Relaxed point defects in W3MoSe8 (P-6m2)

Each is one defect in a periodic cell, named by the atoms that it adds and removes. Nearby atoms may have rearranged, and its site needn't be the most stable one. Unless it was free, the lattice is the bulk crystal's, which may come from another functional.

V in place of one W atom (Mo9Se72VW26, charge +1), relaxed in r2SCAN+rVV10:
108
Lattice="9.9036 0 0 4.9518 8.5767 0 0 0 26.271" pbc="T T T"
W 4.945 2.855 -0.001
W 8.255 2.869 -0.001
W 11.551 2.868 -0.001
W 3.296 5.71 -0.001
W 6.608 5.711 -0.002
W 9.903 5.721 -0.002
W 8.261 8.571 -0.001
W 11.543 8.575 -0.001
V 14.848 8.572 -0.001
Se 6.611 1.914 1.649
Se 9.906 1.884 1.62
Se 6.578 7.642 1.618
Se 13.237 7.645 1.621
Se 3.299 1.909 1.652
Se 4.958 4.771 1.65
Se 8.262 4.774 1.655
Se 11.556 4.774 1.658
Se 9.91 7.626 1.66
Se 4.947 2.855 4.859
Se 8.25 2.855 4.859
Se 11.548 2.855 4.858
Se 6.598 5.716 4.858
Se 9.899 5.714 4.859
Se 13.2 5.715 4.858
Se 8.247 8.572 4.858
Se 11.55 8.572 4.858
Se 14.851 8.573 4.86
W 3.302 1.908 6.514
W 6.604 1.908 6.514
W 9.905 1.908 6.516
W 4.953 4.768 6.514
W 8.254 4.767 6.515
W 11.556 4.767 6.515
W 6.603 7.626 6.516
W 9.905 7.627 6.515
W 13.206 7.626 6.516
Se 4.947 2.856 8.177
Se 8.248 2.856 8.178
Se 11.55 2.856 8.178
Se 6.598 5.714 8.178
Se 9.899 5.715 8.177
Se 13.201 5.715 8.178
Se 8.249 8.574 8.178
Se 11.55 8.574 8.178
Se 14.851 8.574 8.179
Se 3.3 1.906 11.477
Se 6.602 1.905 11.477
Se 9.903 1.905 11.477
Se 4.951 4.765 11.477
Se 8.252 4.765 11.477
Se 11.553 4.765 11.477
Se 6.602 7.623 11.477
Se 9.903 7.623 11.477
Se 13.204 7.623 11.477
Mo 4.947 2.854 13.136
Mo 8.248 2.854 13.136
Mo 11.549 2.855 13.136
Mo 6.597 5.713 13.136
Mo 9.898 5.713 13.136
Mo 13.199 5.713 13.136
Mo 8.248 8.572 13.136
Mo 11.549 8.572 13.136
Mo 14.85 8.572 13.136
Se 3.3 1.906 14.795
Se 6.601 1.906 14.795
Se 9.903 1.906 14.795
Se 4.951 4.765 14.795
Se 8.252 4.765 14.795
Se 11.553 4.765 14.795
Se 6.601 7.624 14.795
Se 9.903 7.624 14.795
Se 13.204 7.624 14.795
Se 4.947 2.856 18.095
Se 8.248 2.856 18.093
Se 11.55 2.856 18.093
Se 6.598 5.714 18.093
Se 9.899 5.715 18.094
Se 13.2 5.714 18.093
Se 8.248 8.574 18.093
Se 11.549 8.574 18.093
Se 14.85 8.574 18.091
W 3.301 1.908 19.757
W 6.603 1.908 19.757
W 9.904 1.908 19.755
W 4.952 4.768 19.757
W 8.253 4.767 19.757
W 11.555 4.767 19.757
W 6.603 7.626 19.755
W 9.904 7.627 19.756
W 13.205 7.626 19.755
Se 4.946 2.855 21.412
Se 8.249 2.855 21.413
Se 11.547 2.855 21.413
Se 6.597 5.716 21.412
Se 9.899 5.715 21.412
Se 13.199 5.716 21.413
Se 8.246 8.572 21.413
Se 11.55 8.572 21.413
Se 14.85 8.573 21.41
Se 3.3 1.908 24.618
Se 6.61 1.912 24.619
Se 4.957 4.77 24.618
Se 8.262 4.774 24.612
Se 11.557 4.774 24.61
Se 9.91 7.627 24.609
Se 9.907 1.876 24.652
Se 6.578 7.644 24.652
Se 13.24 7.646 24.652

V in place of one W atom (Mo19Se152VW56, charge -1), relaxed in r2SCAN+rVV10:
228
Lattice="11.5542 8.5767 0 -1.6506 14.2946 0 4.9518 -2.8589 26.271" pbc="T T T"
W -0.001 0.001 0.001
W 1.65 2.859 0.001
W 0 5.718 0.001
W 3.3 5.718 0.001
W 6.602 5.718 0
W 1.65 8.578 0
W 4.951 8.577 0
W 8.253 8.577 0.001
W 0 11.437 0.001
W 3.301 11.436 0
W 6.603 11.436 0
W 9.904 11.436 0.001
W 1.65 14.295 0.001
W 4.951 14.295 0
W 8.253 14.295 0
W 3.3 17.153 0
W 6.602 17.154 0
W 9.903 17.154 0
W 8.252 20.014 0.001
Se 1.648 4.762 1.668
Se 4.95 4.763 1.666
Se -0.002 7.622 1.666
Se 3.299 7.622 1.666
Se 6.601 7.623 1.666
Se 9.902 7.623 1.668
Se 1.648 10.482 1.666
Se 4.95 10.481 1.666
Se 8.252 10.481 1.668
Se 11.552 10.481 1.668
Se -0.003 13.341 1.668
Se 3.299 13.34 1.666
Se 6.601 13.34 1.666
Se 9.902 13.339 1.668
Se 1.648 16.199 1.668
Se 4.95 16.199 1.666
Se 8.251 16.199 1.666
Se 6.6 19.058 1.666
Se 9.902 19.058 1.666
Se 1.625 2.842 4.943
Se 4.954 2.862 4.908
Se 3.308 5.716 4.908
Se 6.61 5.72 4.912
Se 1.656 8.576 4.912
Se 4.958 8.58 4.911
Se 8.262 8.58 4.911
Se 11.561 8.612 4.941
Se 0.003 11.437 4.908
Se 3.305 11.437 4.912
Se 6.61 11.439 4.908
Se 9.94 11.42 4.942
Se 1.653 14.297 4.911
Se 4.956 14.298 4.912
Se 8.258 14.292 4.908
Se 11.56 14.293 4.911
Se 6.608 17.155 4.911
Se 9.908 17.152 4.912
Se 8.262 20.015 4.908
W 3.312 1.905 6.575
W 1.658 4.77 6.574
W 4.957 4.764 6.574
W 8.262 4.765 6.574
W 3.308 7.62 6.574
W 6.608 7.625 6.574
W 9.905 7.618 6.574
W 1.651 10.48 6.574
W 4.956 10.486 6.574
W 8.25 10.483 6.574
V 11.559 10.482 6.576
W 0.009 13.334 6.575
W 3.303 13.342 6.574
W 6.606 13.342 6.574
W 9.905 13.347 6.574
W 4.953 16.205 6.574
W 8.254 16.196 6.574
W 11.558 16.198 6.574
W 9.907 19.057 6.574
Se 1.625 2.842 8.206
Se 4.955 2.863 8.241
Se 3.308 5.716 8.24
Se 6.61 5.72 8.236
Se 9.913 5.72 8.241
Se 1.657 8.576 8.236
Se 4.958 8.58 8.236
Se 8.262 8.58 8.236
Se 11.561 8.612 8.208
Se 3.305 11.438 8.236
Se 6.61 11.439 8.24
Se 9.94 11.42 8.208
Se 1.653 14.297 8.237
Se 4.956 14.298 8.235
Se 8.258 14.292 8.24
Se 11.56 14.293 8.238
Se 6.608 17.155 8.237
Se 9.908 17.152 8.236
Se 11.557 20.013 8.24
Se 3.299 1.905 11.47
Se 1.649 4.763 11.47
Se 4.95 4.764 11.472
Se 8.252 4.764 11.472
Se 3.299 7.623 11.472
Se 6.601 7.623 11.472
Se 9.903 7.624 11.47
Se 13.203 7.624 11.47
Se 1.649 10.482 11.472
Se 4.951 10.482 11.472
Se 8.252 10.482 11.47
Se 11.553 10.482 11.47
Se 3.3 13.341 11.472
Se 6.601 13.34 11.472
Se 9.902 13.34 11.47
Se 4.95 16.199 11.472
Se 8.252 16.2 11.472
Se 11.552 16.2 11.472
Se 9.902 19.059 11.472
Mo 3.301 0.001 13.135
Mo 4.951 2.859 13.135
Mo 8.253 2.86 13.136
Mo 3.3 5.718 13.135
Mo 6.602 5.719 13.136
Mo 9.904 5.719 13.135
Mo 1.65 8.577 13.135
Mo 4.951 8.577 13.135
Mo 8.253 8.577 13.135
Mo 11.554 8.578 13.135
Mo 3.301 11.436 13.136
Mo 6.603 11.435 13.135
Mo 9.904 11.436 13.135
Mo 13.204 11.436 13.135
Mo 4.952 14.295 13.136
Mo 8.253 14.295 13.135
Mo 11.554 14.295 13.135
Mo 9.903 17.154 13.136
Mo 11.554 20.014 13.135
Se 3.299 1.905 14.796
Se 6.601 1.905 14.797
Se 4.95 4.764 14.796
Se 8.252 4.764 14.796
Se 3.299 7.623 14.796
Se 6.601 7.623 14.796
Se 9.903 7.623 14.796
Se 13.203 7.623 14.796
Se 1.649 10.482 14.797
Se 4.951 10.481 14.797
Se 8.252 10.481 14.796
Se 11.553 10.482 14.796
Se 3.299 13.341 14.797
Se 6.601 13.34 14.796
Se 9.902 13.34 14.796
Se 13.203 13.341 14.796
Se 8.252 16.199 14.796
Se 11.552 16.199 14.796
Se 9.902 19.059 14.796
Se 3.303 0.001 18.034
Se 4.954 2.86 18.034
Se 8.255 2.86 18.034
Se 3.303 5.719 18.034
Se 6.605 5.719 18.034
Se 9.906 5.72 18.034
Se 13.207 5.719 18.034
Se 4.954 8.578 18.034
Se 8.255 8.578 18.034
Se 11.556 8.578 18.034
Se 3.303 11.437 18.034
Se 6.604 11.437 18.034
Se 9.905 11.437 18.034
Se 13.207 11.437 18.034
Se 4.954 14.296 18.034
Se 8.255 14.296 18.034
Se 11.556 14.296 18.034
Se 9.906 17.155 18.034
Se 13.207 17.155 18.034
W 4.952 -0.953 19.699
W 3.302 1.906 19.698
W 6.603 1.906 19.698
W 4.952 4.764 19.698
W 8.254 4.764 19.698
W 11.555 4.764 19.699
W 3.302 7.623 19.699
W 6.603 7.623 19.699
W 9.904 7.623 19.699
W 13.205 7.623 19.699
W 4.952 10.482 19.699
W 8.253 10.482 19.699
W 11.554 10.482 19.699
W 6.603 13.341 19.699
W 9.904 13.341 19.699
W 13.205 13.341 19.699
W 8.253 16.2 19.699
W 11.554 16.2 19.699
W 13.205 19.059 19.699
Se 6.604 0.002 21.364
Se 4.954 2.861 21.363
Se 8.255 2.86 21.363
Se 3.303 5.719 21.363
Se 6.604 5.719 21.363
Se 9.906 5.719 21.364
Se 13.207 5.719 21.364
Se 4.954 8.578 21.364
Se 8.255 8.578 21.364
Se 11.556 8.578 21.364
Se 14.857 8.578 21.364
Se 3.303 11.437 21.364
Se 6.604 11.437 21.364
Se 9.906 11.437 21.364
Se 13.207 11.437 21.364
Se 8.255 14.296 21.364
Se 11.556 14.296 21.364
Se 9.906 17.155 21.364
Se 13.207 17.154 21.364
Se 4.95 -0.954 24.607
Se 6.6 1.904 24.608
Se 9.901 1.904 24.607
Se 4.95 4.763 24.608
Se 8.251 4.763 24.608
Se 11.552 4.764 24.607
Se 6.6 7.623 24.607
Se 9.902 7.623 24.607
Se 13.204 7.622 24.607
Se 4.949 10.482 24.607
Se 8.25 10.481 24.607
Se 11.553 10.481 24.607
Se 14.854 10.481 24.607
Se 6.6 13.34 24.607
Se 9.901 13.34 24.607
Se 13.203 13.34 24.607
Se 11.552 16.199 24.607
Se 14.853 16.2 24.608
Se 13.203 19.058 24.608

V in place of one W atom (Mo19Se152VW56, atomic moments summing to 1 μB), relaxed in r2SCAN+rVV10:
228
Lattice="11.5542 8.5767 0 -1.6506 14.2946 0 4.9518 -2.8589 26.271" pbc="T T T"
W 0 0.001 0.002
W 1.65 2.859 0.002
W 0 5.718 0.003
W 3.3 5.718 0.003
W 6.602 5.718 0.003
W 1.651 8.577 0.002
W 4.952 8.578 0.002
W 8.253 8.578 0.003
W 0 11.437 0.002
W 3.301 11.436 0.002
W 6.603 11.436 0.002
W 9.904 11.436 0.002
W 1.65 14.295 0.003
W 4.952 14.295 0.002
W 8.254 14.295 0.002
W 3.3 17.153 0.003
W 6.602 17.154 0.002
W 9.903 17.154 0.002
W 8.253 20.014 0.002
Se 1.649 4.762 1.667
Se 4.95 4.763 1.666
Se -0.001 7.622 1.665
Se 3.299 7.622 1.666
Se 6.601 7.623 1.666
Se 9.903 7.623 1.667
Se 1.649 10.482 1.665
Se 4.951 10.482 1.666
Se 8.253 10.482 1.667
Se 11.553 10.481 1.667
Se -0.003 13.341 1.667
Se 3.299 13.341 1.666
Se 6.602 13.341 1.665
Se 9.902 13.339 1.667
Se 1.648 16.199 1.667
Se 4.95 16.199 1.666
Se 8.252 16.199 1.665
Se 6.601 19.058 1.666
Se 9.902 19.059 1.665
Se 1.64 2.849 4.943
Se 4.967 2.867 4.905
Se 3.321 5.722 4.905
Se 6.621 5.725 4.908
Se 1.664 8.576 4.907
Se 4.968 8.583 4.907
Se 8.274 8.585 4.908
Se 11.569 8.606 4.942
Se 0.012 11.432 4.904
Se 3.31 11.44 4.907
Se 6.61 11.445 4.905
Se 9.942 11.426 4.944
Se 1.659 14.299 4.907
Se 4.96 14.301 4.907
Se 8.26 14.298 4.904
Se 11.568 14.293 4.907
Se 6.616 17.156 4.905
Se 9.917 17.15 4.906
Se 8.271 20.009 4.904
W 3.325 1.909 6.569
W 1.672 4.777 6.569
W 4.969 4.769 6.569
W 8.267 4.765 6.569
W 3.316 7.627 6.569
W 6.623 7.632 6.569
W 9.915 7.611 6.569
W 1.661 10.48 6.569
W 4.959 10.487 6.569
W 8.251 10.493 6.569
V 11.573 10.486 6.57
W 0.014 13.33 6.569
W 3.307 13.347 6.569
W 6.61 13.347 6.569
W 9.906 13.352 6.569
W 4.964 16.206 6.569
W 8.263 16.201 6.569
W 11.567 16.196 6.569
W 9.917 19.055 6.569
Se 1.64 2.848 8.196
Se 4.968 2.867 8.234
Se 3.322 5.723 8.233
Se 6.621 5.725 8.23
Se 9.921 5.715 8.234
Se 1.664 8.577 8.232
Se 4.968 8.583 8.231
Se 8.274 8.585 8.23
Se 11.569 8.606 8.197
Se 3.31 11.44 8.232
Se 6.61 11.444 8.234
Se 9.941 11.426 8.195
Se 1.659 14.299 8.231
Se 4.96 14.301 8.231
Se 8.26 14.298 8.235
Se 11.568 14.293 8.232
Se 6.616 17.157 8.233
Se 9.917 17.151 8.233
Se 11.566 20.009 8.235
Se 3.299 1.906 11.47
Se 1.649 4.763 11.47
Se 4.95 4.764 11.471
Se 8.252 4.764 11.472
Se 3.3 7.623 11.471
Se 6.602 7.623 11.471
Se 9.904 7.624 11.47
Se 13.203 7.624 11.47
Se 1.65 10.482 11.472
Se 4.951 10.482 11.472
Se 8.253 10.483 11.47
Se 11.553 10.482 11.471
Se 3.3 13.341 11.472
Se 6.602 13.341 11.472
Se 9.902 13.34 11.47
Se 4.951 16.2 11.472
Se 8.252 16.2 11.472
Se 11.553 16.2 11.471
Se 9.903 19.059 11.472
Mo 3.301 0.001 13.132
Mo 4.951 2.859 13.132
Mo 8.253 2.86 13.133
Mo 3.3 5.718 13.132
Mo 6.602 5.719 13.132
Mo 9.904 5.719 13.133
Mo 1.65 8.577 13.133
Mo 4.952 8.577 13.133
Mo 8.254 8.578 13.132
Mo 11.554 8.578 13.133
Mo 3.301 11.436 13.133
Mo 6.603 11.436 13.133
Mo 9.904 11.436 13.132
Mo 13.204 11.436 13.133
Mo 4.952 14.295 13.133
Mo 8.253 14.295 13.133
Mo 11.554 14.295 13.132
Mo 9.904 17.154 13.134
Mo 11.554 20.014 13.133
Se 3.3 1.905 14.795
Se 6.601 1.905 14.795
Se 4.95 4.764 14.795
Se 8.252 4.765 14.795
Se 3.3 7.623 14.795
Se 6.602 7.623 14.794
Se 9.903 7.623 14.795
Se 13.204 7.623 14.795
Se 1.649 10.482 14.795
Se 4.951 10.482 14.795
Se 8.252 10.481 14.795
Se 11.553 10.482 14.795
Se 3.3 13.341 14.795
Se 6.601 13.34 14.795
Se 9.903 13.341 14.795
Se 13.203 13.341 14.795
Se 8.252 16.2 14.795
Se 11.553 16.199 14.795
Se 9.903 19.059 14.795
Se 3.303 0.001 18.034
Se 4.954 2.86 18.034
Se 8.255 2.86 18.034
Se 3.303 5.719 18.034
Se 6.605 5.719 18.034
Se 9.906 5.72 18.034
Se 13.207 5.719 18.034
Se 4.954 8.578 18.034
Se 8.255 8.578 18.034
Se 11.556 8.578 18.034
Se 3.303 11.437 18.034
Se 6.604 11.437 18.034
Se 9.905 11.437 18.034
Se 13.207 11.437 18.034
Se 4.954 14.296 18.034
Se 8.255 14.296 18.034
Se 11.556 14.296 18.034
Se 9.906 17.155 18.034
Se 13.207 17.155 18.034
W 4.952 -0.953 19.699
W 3.302 1.906 19.698
W 6.603 1.906 19.698
W 4.952 4.764 19.698
W 8.254 4.764 19.699
W 11.555 4.764 19.699
W 3.302 7.623 19.699
W 6.603 7.623 19.699
W 9.904 7.623 19.699
W 13.205 7.623 19.699
W 4.952 10.482 19.699
W 8.253 10.482 19.699
W 11.554 10.482 19.699
W 6.603 13.341 19.699
W 9.904 13.341 19.699
W 13.205 13.341 19.699
W 8.253 16.2 19.699
W 11.554 16.2 19.699
W 13.205 19.059 19.699
Se 6.604 0.002 21.363
Se 4.954 2.861 21.363
Se 8.255 2.86 21.363
Se 3.303 5.719 21.363
Se 6.604 5.719 21.363
Se 9.906 5.719 21.363
Se 13.207 5.719 21.363
Se 4.954 8.578 21.363
Se 8.255 8.578 21.363
Se 11.556 8.578 21.363
Se 14.857 8.578 21.363
Se 3.303 11.437 21.363
Se 6.604 11.437 21.363
Se 9.906 11.437 21.363
Se 13.207 11.437 21.363
Se 8.255 14.296 21.363
Se 11.556 14.296 21.363
Se 9.906 17.155 21.363
Se 13.207 17.154 21.363
Se 4.95 -0.954 24.608
Se 6.6 1.904 24.608
Se 9.901 1.904 24.609
Se 4.95 4.763 24.608
Se 8.251 4.763 24.609
Se 11.553 4.764 24.609
Se 6.6 7.623 24.608
Se 9.902 7.623 24.608
Se 13.204 7.622 24.608
Se 4.95 10.482 24.608
Se 8.251 10.482 24.608
Se 11.553 10.481 24.608
Se 14.854 10.481 24.608
Se 6.6 13.34 24.608
Se 9.901 13.34 24.608
Se 13.203 13.34 24.608
Se 11.552 16.2 24.608
Se 14.854 16.2 24.608
Se 13.203 19.058 24.609
